Relaxed structures from a DFT study of a neutral In atom on Ge's site in Cl-covered Ge(001)-2×1

They can include metastable forms and reference structures, such as a clean host or a free molecule. Learned potentials proposed many of the starting structures, and made any amorphous part.

A slab (Cl8Ge111H16In), relaxed in r2SCAN+rVV10 with the first 32 atoms held:
136
Lattice="11.3144 0 0 0 11.3144 0 0 0 35" pbc="T T F"
H 3.415 0.586 6
H 9.072 0.586 6
H 5.071 2.242 6
H 10.728 2.242 6
H 0.586 3.415 6
H 6.244 3.415 6
H 2.242 5.071 6
H 7.899 5.071 6
H 3.415 6.244 6
H 9.072 6.244 6
H 5.071 7.899 6
H 10.728 7.899 6
H 0.586 9.072 6
H 6.244 9.072 6
H 2.242 10.728 6
H 7.899 10.728 6
Ge 4.243 1.414 7
Ge 9.9 1.414 7
Ge 1.414 4.243 7
Ge 7.072 4.243 7
Ge 4.243 7.072 7
Ge 9.9 7.072 7
Ge 1.414 9.9 7
Ge 7.072 9.9 7
Ge 0 0 8.414
Ge 5.657 0 8.414
Ge 2.829 2.829 8.414
Ge 8.486 2.829 8.414
Ge 0 5.657 8.414
Ge 5.657 5.657 8.414
Ge 2.829 8.486 8.414
Ge 8.486 8.486 8.414
Ge 1.414 1.414 9.818
Ge 7.072 1.414 9.824
Ge 4.243 4.243 9.824
Ge 9.9 4.243 9.818
Ge 1.414 7.072 9.824
Ge 7.071 7.071 9.818
Ge 4.243 9.9 9.818
Ge 9.9 9.9 9.824
Ge 2.829 0 11.228
Ge 8.486 0 11.239
Ge 0 2.829 11.228
Ge 5.658 2.828 11.239
Ge 2.828 5.658 11.239
Ge 8.485 5.657 11.229
Ge 0 8.486 11.239
Ge 5.657 8.485 11.229
Ge 4.239 1.41 12.644
Ge 9.905 1.419 12.645
Ge 1.409 4.239 12.644
Ge 7.075 4.247 12.646
Ge 4.247 7.075 12.646
Ge 9.896 7.067 12.645
Ge 1.419 9.905 12.645
Ge 7.067 9.896 12.645
Ge 0.007 0.007 14.062
Ge 2.823 2.823 14.059
Ge 8.493 2.834 14.062
Ge 5.662 5.662 14.062
Ge 11.307 5.651 14.061
Ge 2.834 8.493 14.061
Ge 8.48 8.48 14.061
Ge 5.651 11.307 14.06
Ge 1.416 1.416 15.49
Ge 7.071 1.413 15.452
Ge 4.241 4.241 15.455
Ge 9.9 4.244 15.492
Ge 1.413 7.072 15.452
Ge 7.071 7.072 15.489
Ge 4.243 9.9 15.492
Ge 9.9 9.901 15.454
Ge 2.83 0.003 16.918
Ge 8.484 0 16.865
Ge 0.002 2.83 16.918
Ge 5.657 2.825 16.863
Ge 2.825 5.658 16.863
Ge 8.484 5.659 16.918
Ge -0.001 8.485 16.865
Ge 5.659 8.485 16.918
Ge 4.268 1.431 18.306
Ge 9.88 1.396 18.298
Ge 7.048 4.223 18.299
Ge 1.431 4.268 18.306
Ge 4.223 7.048 18.299
Ge 9.916 7.095 18.304
Ge 1.396 9.881 18.298
Ge 7.094 9.916 18.304
Ge 5.688 0.019 19.729
Ge 8.461 2.808 19.721
Ge 2.862 2.863 19.719
Ge 5.626 5.627 19.725
Ge 0.018 5.689 19.729
Ge 2.808 8.461 19.721
Ge 8.509 8.51 19.733
Ge 11.282 11.283 19.719
Ge 1.415 1.416 21.029
Ge 9.881 4.258 21.062
Ge 7.064 7.064 21.056
Ge 4.258 9.881 21.062
Ge 7.085 1.412 21.203
Ge 4.244 4.244 21.224
Ge 1.412 7.085 21.203
Ge 9.9 9.901 21.219
Ge 11.312 2.826 22.418
Ge 2.826 11.312 22.418
Ge 8.451 5.654 22.475
Ge 5.654 8.452 22.475
Ge 5.687 2.832 22.671
Ge 2.832 5.687 22.67
Ge 11.31 8.48 22.682
Ge 8.48 11.311 22.682
Ge 4.198 1.349 23.945
Ge 1.348 4.199 23.945
Ge 9.979 1.466 23.969
Ge 7.1 4.308 24.022
Ge 9.803 7.043 23.991
Ge 4.308 7.1 24.022
Ge 7.042 9.803 23.992
Ge 1.465 9.98 23.969
Ge 0.569 0.569 25.249
Ge 2.344 2.344 25.192
Ge 9.026 3.354 25.211
Ge 10.791 5.153 25.21
Ge 3.353 9.026 25.212
Ge 5.153 10.792 25.21
Ge 8.047 8.047 25.388
In 6.158 6.158 25.708
Cl 9.022 9.021 27.054
Cl 5.654 0.001 27.234
Cl 8.526 2.829 27.234
Cl 2.902 2.903 27.186
Cl 0.001 5.655 27.233
Cl 2.829 8.526 27.235
Cl 0.179 0.179 27.32
Cl 5.543 5.542 27.866

A slab (Cl8Ge111H16In), relaxed in r2SCAN+rVV10 with the first 32 atoms held:
136
Lattice="11.3144 0 0 0 11.3144 0 0 0 35" pbc="T T F"
H 3.415 0.586 6
H 9.072 0.586 6
H 5.071 2.242 6
H 10.728 2.242 6
H 0.586 3.415 6
H 6.244 3.415 6
H 2.242 5.071 6
H 7.899 5.071 6
H 3.415 6.244 6
H 9.072 6.244 6
H 5.071 7.899 6
H 10.728 7.899 6
H 0.586 9.072 6
H 6.244 9.072 6
H 2.242 10.728 6
H 7.899 10.728 6
Ge 4.243 1.414 7
Ge 9.9 1.414 7
Ge 1.414 4.243 7
Ge 7.072 4.243 7
Ge 4.243 7.072 7
Ge 9.9 7.072 7
Ge 1.414 9.9 7
Ge 7.072 9.9 7
Ge 0 0 8.414
Ge 5.657 0 8.414
Ge 2.829 2.829 8.414
Ge 8.486 2.829 8.414
Ge 0 5.657 8.414
Ge 5.657 5.657 8.414
Ge 2.829 8.486 8.414
Ge 8.486 8.486 8.414
Ge 1.414 1.415 9.818
Ge 7.071 1.414 9.824
Ge 4.243 4.243 9.824
Ge 9.9 4.243 9.818
Ge 1.415 7.071 9.824
Ge 7.071 7.072 9.818
Ge 4.243 9.9 9.818
Ge 9.9 9.9 9.824
Ge 2.828 -0.001 11.227
Ge 8.486 0.001 11.24
Ge 0 2.829 11.229
Ge 5.656 2.827 11.238
Ge 2.829 5.657 11.24
Ge 8.486 5.658 11.227
Ge 0 8.486 11.239
Ge 5.657 8.486 11.229
Ge 4.237 1.408 12.644
Ge 9.905 1.42 12.647
Ge 1.41 4.238 12.646
Ge 7.076 4.247 12.641
Ge 4.248 7.076 12.647
Ge 9.896 7.067 12.645
Ge 1.419 9.905 12.644
Ge 7.067 9.896 12.646
Ge 0.007 0.006 14.062
Ge 2.822 2.82 14.061
Ge 8.49 2.838 14.06
Ge 5.667 5.662 14.06
Ge 11.308 5.651 14.062
Ge 2.834 8.493 14.061
Ge 8.48 8.48 14.062
Ge 5.649 11.308 14.061
Ge 7.068 1.417 15.449
Ge 4.245 4.24 15.449
Ge 1.413 1.414 15.494
Ge 9.897 4.246 15.492
Ge 1.415 7.073 15.454
Ge 7.074 7.069 15.492
Ge 4.242 9.899 15.494
Ge 9.901 9.901 15.454
Ge 2.83 0.001 16.922
Ge 8.481 0.003 16.857
Ge 5.659 2.83 16.865
Ge 11.306 2.828 16.917
Ge 2.831 5.653 16.857
Ge 8.492 5.663 16.927
Ge 0 8.485 16.867
Ge 5.656 8.478 16.917
Ge 4.265 1.437 18.306
Ge 9.865 1.398 18.302
Ge 7.053 4.225 18.302
Ge 1.427 4.268 18.29
Ge 4.226 7.037 18.302
Ge 9.928 7.099 18.32
Ge 1.393 9.879 18.304
Ge 7.096 9.913 18.29
Ge 5.695 0.017 19.709
Ge 8.458 2.813 19.735
Ge 2.846 2.867 19.709
Ge 5.641 5.629 19.735
Ge 0.037 5.68 19.734
Ge 2.802 8.445 19.717
Ge 8.508 8.523 19.734
Ge 11.273 11.288 19.717
Ge 1.395 1.423 21.029
Ge 4.251 9.881 21.029
Ge 9.885 4.273 21.068
Ge 7.101 7.057 21.068
Ge 7.058 1.417 21.204
Ge 4.245 4.23 21.204
Ge 1.425 7.071 21.232
Ge 9.899 9.911 21.232
Ge 11.313 2.846 22.434
Ge 5.674 8.484 22.434
Ge 2.779 11.264 22.378
Ge 8.449 5.62 22.496
Ge 8.498 0.046 22.69
Ge 5.598 2.77 22.659
Ge 2.875 5.67 22.69
Ge 11.293 8.464 22.695
Ge 4.122 1.294 23.886
Ge 1.461 9.947 23.949
Ge 9.99 1.509 24.017
Ge 1.375 4.198 23.96
Ge 9.819 6.99 23.987
Ge 4.338 7.161 24.018
Ge 7.026 9.861 23.96
In 7.034 4.205 24.234
Ge 0.563 0.521 25.234
Ge 2.327 2.307 25.196
Ge 3.349 9.049 25.234
Ge 5.136 10.812 25.196
Ge 10.864 5.164 25.276
Ge 7.992 8.036 25.275
Ge 9.157 3.335 25.475
Ge 6.164 6.328 25.475
Cl 5.682 0.112 27.184
Cl 2.94 2.853 27.185
Cl 0.216 5.817 27.215
Cl 8.646 8.702 27.215
Cl 2.792 8.605 27.257
Cl 0.119 11.278 27.257
Cl 9.051 2.733 27.538
Cl 5.562 6.222 27.538

A slab (Cl8Ge111H16In), relaxed in r2SCAN+rVV10 with the first 32 atoms held:
136
Lattice="11.3144 0 0 0 11.3144 0 0 0 35" pbc="T T F"
H 3.415 0.586 6
H 9.072 0.586 6
H 5.071 2.242 6
H 10.728 2.242 6
H 0.586 3.415 6
H 6.244 3.415 6
H 2.242 5.071 6
H 7.899 5.071 6
H 3.415 6.244 6
H 9.072 6.244 6
H 5.071 7.899 6
H 10.728 7.899 6
H 0.586 9.072 6
H 6.244 9.072 6
H 2.242 10.728 6
H 7.899 10.728 6
Ge 4.243 1.414 7
Ge 9.9 1.414 7
Ge 1.414 4.243 7
Ge 7.072 4.243 7
Ge 4.243 7.072 7
Ge 9.9 7.072 7
Ge 1.414 9.9 7
Ge 7.072 9.9 7
Ge 0 0 8.414
Ge 5.657 0 8.414
Ge 2.829 2.829 8.414
Ge 8.486 2.829 8.414
Ge 0 5.657 8.414
Ge 5.657 5.657 8.414
Ge 2.829 8.486 8.414
Ge 8.486 8.486 8.414
Ge 1.414 1.414 9.819
Ge 7.072 1.414 9.822
Ge 4.242 4.244 9.822
Ge 9.9 4.243 9.819
Ge 1.415 7.071 9.823
Ge 7.071 7.072 9.819
Ge 4.243 9.9 9.819
Ge 9.899 9.901 9.823
Ge 2.829 0.001 11.23
Ge 8.486 0 11.24
Ge 0 2.828 11.231
Ge 5.657 2.829 11.232
Ge 2.828 5.657 11.24
Ge 8.485 5.657 11.23
Ge 0 8.486 11.236
Ge 5.657 8.486 11.231
Ge 4.242 1.414 12.641
Ge 9.903 1.418 12.648
Ge 1.411 4.239 12.648
Ge 7.072 4.243 12.641
Ge 4.247 7.075 12.648
Ge 9.897 7.069 12.643
Ge 1.417 9.903 12.643
Ge 7.067 9.897 12.648
Ge 0.006 0.003 14.063
Ge 5.651 0 14.062
Ge 2.828 2.823 14.062
Ge 8.486 2.834 14.062
Ge 5.663 5.658 14.062
Ge 11.308 5.654 14.063
Ge 2.832 8.492 14.063
Ge 8.483 8.48 14.063
Ge 1.421 1.411 15.485
Ge 7.072 1.414 15.462
Ge 4.242 4.244 15.462
Ge 9.893 4.247 15.485
Ge 1.412 7.073 15.461
Ge 7.075 7.065 15.485
Ge 4.239 9.907 15.485
Ge 9.902 9.898 15.461
Ge 0 2.829 16.895
Ge 5.657 2.829 16.876
Ge 2.826 5.66 16.878
Ge 8.487 5.659 16.926
Ge 0 8.486 16.882
Ge 5.657 8.486 16.895
Ge 2.827 11.313 16.926
Ge 8.488 11.312 16.878
Ge 4.26 1.431 18.311
Ge 9.902 1.398 18.293
Ge 7.055 4.226 18.311
Ge 1.412 4.26 18.293
Ge 4.226 7.074 18.293
Ge 9.92 7.092 18.321
Ge 1.394 9.88 18.321
Ge 7.088 9.898 18.293
Ge 5.692 0.007 19.715
Ge 8.479 2.794 19.715
Ge 2.836 2.864 19.715
Ge 5.622 5.65 19.715
Ge 0.025 5.677 19.748
Ge 2.809 8.461 19.747
Ge 8.505 8.511 19.747
Ge 11.289 11.295 19.747
Ge 1.426 1.414 21.08
Ge 9.889 4.243 21.08
Ge 7.072 7.06 21.08
Ge 4.242 9.911 21.08
Ge 7.1 1.386 21.152
Ge 4.215 4.272 21.152
Ge 1.418 7.068 21.237
Ge 9.897 9.904 21.237
Ge 0 2.829 22.459
Ge 8.496 5.668 22.495
Ge 5.657 8.486 22.459
Ge 2.818 11.304 22.495
Ge 8.464 0.022 22.681
Ge 2.85 5.636 22.681
Ge 0 8.486 22.69
In 5.657 2.829 22.785
Ge 9.928 1.504 24.001
Ge 1.386 4.154 24.001
Ge 9.86 7.031 24.002
Ge 4.332 7.1 24.001
Ge 1.455 9.941 24.002
Ge 6.982 9.872 24.001
Ge 4.113 1.285 24.12
Ge 7.201 4.373 24.12
Ge 0.444 0.483 25.266
Ge 2.226 2.24 25.319
Ge 9.088 3.418 25.319
Ge 10.871 5.175 25.267
Ge 6.246 6.26 25.319
Ge 8.003 8.042 25.266
Ge 3.311 8.93 25.267
Ge 5.068 10.712 25.319
Cl 2.695 2.795 27.343
Cl 8.62 2.863 27.344
Cl 0.097 5.742 27.267
Cl 5.691 5.792 27.343
Cl 2.744 8.39 27.267
Cl 8.571 8.583 27.266
Cl 5.624 11.181 27.343
Cl 11.218 11.229 27.267

A slab (Cl8Ge111H16In), relaxed in r2SCAN+rVV10 with the first 32 atoms held:
136
Lattice="11.3144 0 0 0 11.3144 0 0 0 35" pbc="T T F"
H 3.415 0.586 6
H 9.072 0.586 6
H 5.071 2.242 6
H 10.728 2.242 6
H 0.586 3.415 6
H 6.244 3.415 6
H 2.242 5.071 6
H 7.899 5.071 6
H 3.415 6.244 6
H 9.072 6.244 6
H 5.071 7.899 6
H 10.728 7.899 6
H 0.586 9.072 6
H 6.244 9.072 6
H 2.242 10.728 6
H 7.899 10.728 6
Ge 4.243 1.414 7
Ge 9.9 1.414 7
Ge 1.414 4.243 7
Ge 7.072 4.243 7
Ge 4.243 7.072 7
Ge 9.9 7.072 7
Ge 1.414 9.9 7
Ge 7.072 9.9 7
Ge 0 0 8.414
Ge 5.657 0 8.414
Ge 2.829 2.829 8.414
Ge 8.486 2.829 8.414
Ge 0 5.657 8.414
Ge 5.657 5.657 8.414
Ge 2.829 8.486 8.414
Ge 8.486 8.486 8.414
Ge 1.414 1.415 9.817
Ge 7.072 1.414 9.825
Ge 4.243 4.243 9.825
Ge 9.902 4.241 9.816
Ge 1.415 7.071 9.825
Ge 7.071 7.073 9.816
Ge 4.244 9.899 9.817
Ge 9.9 9.9 9.825
Ge 2.829 0 11.225
Ge 8.487 0 11.244
Ge 0.002 2.828 11.23
Ge 5.658 2.829 11.242
Ge 2.829 5.657 11.244
Ge 8.486 5.657 11.221
Ge 0 8.485 11.242
Ge 5.657 8.486 11.23
Ge 4.238 1.407 12.643
Ge 9.908 1.42 12.649
Ge 1.409 4.237 12.649
Ge 7.082 4.252 12.642
Ge 4.249 7.077 12.649
Ge 9.892 7.062 12.642
Ge 1.421 9.906 12.644
Ge 7.067 9.894 12.648
Ge 0.012 0.006 14.065
Ge 2.824 2.818 14.065
Ge 8.495 2.841 14.062
Ge 11.301 5.648 14.063
Ge 5.672 5.666 14.063
Ge 2.835 8.496 14.065
Ge 8.479 8.473 14.063
Ge 5.648 11.308 14.064
Ge 7.069 1.423 15.445
Ge 4.253 4.24 15.446
Ge 1.406 7.074 15.446
Ge 9.905 9.891 15.446
Ge 1.417 1.413 15.501
Ge 9.901 4.242 15.505
Ge 7.073 7.072 15.505
Ge 4.243 9.901 15.501
Ge 8.487 -0.001 16.837
Ge 2.829 5.657 16.837
Ge 2.83 0 16.939
Ge 0.005 2.825 16.938
Ge 5.662 2.832 16.872
Ge 8.487 5.657 16.94
Ge 5.655 8.489 16.938
Ge 11.312 8.482 16.873
Ge 4.27 1.441 18.315
Ge 9.874 1.367 18.293
Ge 7.05 4.22 18.324
Ge 1.462 4.27 18.293
Ge 4.197 7.044 18.293
Ge 9.924 7.094 18.324
Ge 1.389 9.874 18.315
Ge 7.099 9.947 18.293
Ge 5.698 0.04 19.745
Ge 8.47 2.776 19.727
Ge 2.869 2.868 19.745
Ge 5.606 5.641 19.727
Ge 0.053 5.673 19.728
Ge 2.79 8.446 19.745
Ge 8.503 8.538 19.727
Ge 11.275 11.275 19.745
Ge 1.42 1.409 21.042
Ge 9.954 4.189 20.999
Ge 7.017 7.126 20.997
Ge 4.238 9.905 21.041
Ge 7.076 1.426 21.259
Ge 4.256 4.247 21.26
Ge 1.402 7.068 21.259
Ge 9.897 9.888 21.26
Ge 2.829 0 22.425
Ge 0.013 2.815 22.447
Ge 5.645 8.499 22.446
In 8.484 5.658 22.516
Ge 8.486 0 22.711
Ge 5.649 2.82 22.745
Ge 2.829 5.657 22.711
Ge 0.009 8.494 22.745
Ge 4.158 1.329 23.972
Ge 9.959 1.496 24.003
Ge 1.332 4.184 24.002
Ge 4.326 7.13 24.002
Ge 7.014 9.817 24.002
Ge 1.5 9.985 23.972
Ge 7.063 4.233 24.146
Ge 9.91 7.08 24.144
Ge 0.525 0.525 25.243
Ge 2.304 2.303 25.243
Ge 3.353 9.009 25.243
Ge 5.133 10.789 25.242
Ge 9.002 3.342 25.328
Ge 10.803 5.144 25.328
Ge 6.171 6.171 25.328
Ge 7.973 7.972 25.328
Cl 5.644 0.048 27.248
Cl 2.878 2.813 27.249
Cl 2.779 8.496 27.248
Cl 0.013 11.263 27.248
Cl 8.659 2.732 27.366
Cl 0.102 5.49 27.364
Cl 5.559 5.83 27.366
Cl 8.317 8.583 27.366

A slab (Cl8Ge111H16In), relaxed in r2SCAN+rVV10 with the first 32 atoms held:
136
Lattice="11.3144 0 0 0 11.3144 0 0 0 35" pbc="T T F"
H 3.415 0.586 6
H 9.072 0.586 6
H 5.071 2.242 6
H 10.728 2.242 6
H 0.586 3.415 6
H 6.244 3.415 6
H 2.242 5.071 6
H 7.899 5.071 6
H 3.415 6.244 6
H 9.072 6.244 6
H 5.071 7.899 6
H 10.728 7.899 6
H 0.586 9.072 6
H 6.244 9.072 6
H 2.242 10.728 6
H 7.899 10.728 6
Ge 4.243 1.414 7
Ge 9.9 1.414 7
Ge 1.414 4.243 7
Ge 7.072 4.243 7
Ge 4.243 7.072 7
Ge 9.9 7.072 7
Ge 1.414 9.9 7
Ge 7.072 9.9 7
Ge 0 0 8.414
Ge 5.657 0 8.414
Ge 2.829 2.829 8.414
Ge 8.486 2.829 8.414
Ge 0 5.657 8.414
Ge 5.657 5.657 8.414
Ge 2.829 8.486 8.414
Ge 8.486 8.486 8.414
Ge 1.414 1.414 9.819
Ge 7.071 1.415 9.824
Ge 4.243 4.243 9.818
Ge 9.9 4.243 9.82
Ge 1.415 7.071 9.824
Ge 7.072 7.072 9.819
Ge 4.243 9.9 9.82
Ge 9.9 9.9 9.822
Ge 2.828 0 11.232
Ge 8.487 -0.001 11.239
Ge 0 2.828 11.232
Ge 5.654 2.833 11.235
Ge 2.833 5.653 11.235
Ge 8.486 5.658 11.233
Ge -0.001 8.486 11.239
Ge 5.658 8.486 11.232
Ge 4.237 1.417 12.643
Ge 9.903 1.416 12.647
Ge 1.417 4.237 12.644
Ge 7.069 4.249 12.644
Ge 4.249 7.069 12.644
Ge 9.898 7.069 12.648
Ge 1.417 9.902 12.648
Ge 7.07 9.897 12.647
Ge 0.005 0.004 14.069
Ge 5.653 0.004 14.057
Ge 2.822 2.822 14.072
Ge 8.481 2.833 14.057
Ge 0.004 5.652 14.058
Ge 5.665 5.664 14.072
Ge 2.834 8.481 14.058
Ge 8.481 8.481 14.069
Ge 1.411 1.41 15.502
Ge 7.068 1.418 15.465
Ge 4.243 4.243 15.465
Ge 9.9 4.243 15.465
Ge 1.418 7.068 15.465
Ge 7.076 7.076 15.502
Ge 4.243 9.9 15.465
Ge 9.9 9.9 15.467
Ge 8.483 0.002 16.881
Ge 5.655 2.831 16.886
Ge 11.29 2.832 16.908
Ge 2.831 5.655 16.886
Ge 8.511 5.653 16.908
Ge 0.003 8.483 16.881
Ge 5.653 8.511 16.909
Ge 2.833 11.289 16.908
Ge 4.242 1.414 18.291
Ge 9.875 1.396 18.321
Ge 1.414 4.241 18.291
Ge 7.072 4.244 18.291
Ge 4.244 7.072 18.291
Ge 9.925 7.09 18.322
Ge 1.396 9.875 18.321
Ge 7.09 9.925 18.322
Ge 5.679 0.039 19.745
Ge 2.806 2.805 19.686
Ge 8.447 2.806 19.744
Ge 0.039 5.679 19.745
Ge 5.681 5.681 19.685
Ge 2.807 8.447 19.745
Ge 8.525 8.525 19.754
Ge 11.275 11.275 19.753
Ge 1.401 1.401 21.056
Ge 9.9 4.243 21.068
Ge 7.084 7.085 21.057
Ge 4.243 9.9 21.068
Ge 9.9 9.901 21.245
Ge 7.075 1.412 21.255
In 4.243 4.244 21.253
Ge 1.412 7.074 21.255
Ge 2.841 0.009 22.46
Ge 0.008 2.841 22.46
Ge 8.477 5.644 22.46
Ge 5.644 8.477 22.46
Ge 11.31 8.49 22.712
Ge 8.49 11.311 22.712
Ge 5.713 2.773 22.802
Ge 2.772 5.713 22.803
Ge 4.202 1.326 24.044
Ge 9.964 1.494 24.008
Ge 1.325 4.201 24.044
Ge 7.16 4.284 24.046
Ge 9.837 6.992 24.007
Ge 4.284 7.16 24.046
Ge 6.992 9.836 24.007
Ge 1.494 9.964 24.008
Ge 0.528 0.527 25.258
Ge 2.31 2.31 25.269
Ge 9.024 3.352 25.322
Ge 10.778 5.134 25.321
Ge 6.176 6.176 25.27
Ge 7.959 7.959 25.257
Ge 3.353 9.023 25.322
Ge 5.134 10.777 25.321
Cl 0 0 27.275
Cl 5.707 0.001 27.322
Cl 2.819 2.819 27.297
Cl 8.489 2.781 27.324
Cl 0 5.707 27.322
Cl 5.669 5.669 27.298
Cl 2.781 8.489 27.324
Cl 8.488 8.488 27.273

A slab (Cl8Ge111H16In), relaxed in r2SCAN+rVV10 with the first 32 atoms held:
136
Lattice="11.3144 0 0 0 11.3144 0 0 0 35" pbc="T T F"
H 3.415 0.586 6
H 9.072 0.586 6
H 5.071 2.242 6
H 10.728 2.242 6
H 0.586 3.415 6
H 6.244 3.415 6
H 2.242 5.071 6
H 7.899 5.071 6
H 3.415 6.244 6
H 9.072 6.244 6
H 5.071 7.899 6
H 10.728 7.899 6
H 0.586 9.072 6
H 6.244 9.072 6
H 2.242 10.728 6
H 7.899 10.728 6
Ge 4.243 1.414 7
Ge 9.9 1.414 7
Ge 1.414 4.243 7
Ge 7.072 4.243 7
Ge 4.243 7.072 7
Ge 9.9 7.072 7
Ge 1.414 9.9 7
Ge 7.072 9.9 7
Ge 0 0 8.414
Ge 5.657 0 8.414
Ge 2.829 2.829 8.414
Ge 8.486 2.829 8.414
Ge 0 5.657 8.414
Ge 5.657 5.657 8.414
Ge 2.829 8.486 8.414
Ge 8.486 8.486 8.414
Ge 1.414 1.414 9.816
Ge 7.072 1.414 9.826
Ge 4.243 4.242 9.826
Ge 9.9 4.243 9.818
Ge 1.414 7.071 9.826
Ge 7.072 7.071 9.812
Ge 4.244 9.899 9.818
Ge 9.901 9.9 9.826
Ge 2.828 0.001 11.227
Ge 8.487 0 11.244
Ge 0.001 2.828 11.227
Ge 5.657 2.828 11.244
Ge 2.829 5.657 11.244
Ge 8.482 5.661 11.224
Ge 0 8.486 11.244
Ge 5.661 8.482 11.224
Ge 4.236 1.406 12.648
Ge 9.908 1.422 12.648
Ge 1.407 4.235 12.648
Ge 7.076 4.255 12.644
Ge 4.255 7.075 12.644
Ge 9.888 7.068 12.644
Ge 1.422 9.907 12.648
Ge 7.068 9.888 12.644
Ge 0.009 0.008 14.068
Ge 2.821 2.82 14.068
Ge 8.495 2.847 14.058
Ge 11.296 5.648 14.059
Ge 5.664 5.664 14.072
Ge 2.848 8.495 14.058
Ge 8.479 8.479 14.072
Ge 5.648 11.295 14.058
Ge 7.072 1.414 15.423
Ge 1.415 7.072 15.424
Ge 1.415 1.414 15.506
Ge 4.24 4.24 15.46
Ge 9.894 4.249 15.508
Ge 7.072 7.072 15.508
Ge 4.25 9.894 15.508
Ge 9.904 9.903 15.46
Ge 8.481 0.022 16.849
Ge 5.663 2.807 16.849
Ge 2.807 5.662 16.849
Ge 0.022 8.481 16.849
Ge 11.312 2.831 16.939
Ge 2.832 11.311 16.938
Ge 8.481 5.662 16.952
Ge 5.662 8.481 16.952
Ge 4.272 1.435 18.316
Ge 9.872 1.394 18.316
Ge 7.023 4.201 18.298
Ge 1.435 4.272 18.316
Ge 4.201 7.024 18.299
Ge 9.942 7.12 18.299
Ge 1.394 9.872 18.316
Ge 7.119 9.942 18.299
Ge 5.695 0.024 19.744
Ge 2.849 2.849 19.744
Ge 8.448 2.805 19.744
Ge 5.564 5.565 19.704
Ge 0.024 5.696 19.744
Ge 2.805 8.448 19.744
Ge 8.579 8.579 19.704
Ge 11.294 11.294 19.744
Ge 1.415 1.414 21.047
Ge 9.908 4.235 21.067
In 7.073 7.07 21.08
Ge 4.235 9.908 21.066
Ge 7.072 1.415 21.248
Ge 4.222 4.222 21.239
Ge 1.415 7.072 21.248
Ge 9.922 9.922 21.239
Ge 2.82 0.008 22.45
Ge 0.009 2.819 22.45
Ge 8.559 5.583 22.559
Ge 5.584 8.559 22.557
Ge 8.481 0 22.709
Ge 5.662 2.829 22.709
Ge 2.829 5.662 22.709
Ge -0.001 8.481 22.709
Ge 4.181 1.341 23.999
Ge 9.962 1.487 24
Ge 1.342 4.181 23.999
Ge 1.487 9.962 24
Ge 7.154 4.266 24.062
Ge 9.877 6.989 24.06
Ge 4.267 7.154 24.06
Ge 6.989 9.876 24.06
Ge 0.523 0.523 25.248
Ge 2.307 2.306 25.247
Ge 9.023 3.329 25.331
Ge 10.816 5.121 25.33
Ge 6.179 6.179 25.258
Ge 7.965 7.965 25.257
Ge 3.329 9.022 25.33
Ge 5.121 10.815 25.33
Cl 2.835 2.834 27.263
Cl 0.093 5.564 27.35
Cl 5.68 5.682 27.292
Cl 8.465 8.465 27.29
Cl 11.311 11.31 27.264
Cl 5.563 0.089 27.351
Cl 8.584 2.74 27.352
Cl 2.74 8.58 27.351
